Relaxed surfaces of MnCo2Ga5 (R-3m)

Miller indices refer to the conventional cell with roughly a = 4.1 Å, c = 25.1 Å. A slab's termination, or an adsorbate's site, needn't be the most stable one. Unless it was free, the lattice is the bulk crystal's, which may come from another functional.

A (0001) slab (4 Co, 10 Ga and 2 Mn atoms, net moment 3.7 μB), relaxed in r2SCAN with the first 7 atoms held:
16
Lattice="3.9767 0 0 -1.9884 3.4439 0 0 0 30.5143" pbc="T T F"
Ga 0 0 12.034
Mn 0 2.296 13.316
Ga 1.988 1.148 14.599
Ga 0 2.296 15.915
Co 1.988 1.148 17.048
Ga 0 0 17.704
Co 0 2.296 18.361
Ga 0 0 7.207
Co 0 2.296 8.243
Ga 1.988 1.148 8.872
Co 0 0 9.634
Ga 0 2.296 10.686
Ga 1.988 1.148 19.478
Ga 0 2.296 20.829
Mn 1.988 1.148 22.059
Ga 0 0 22.966
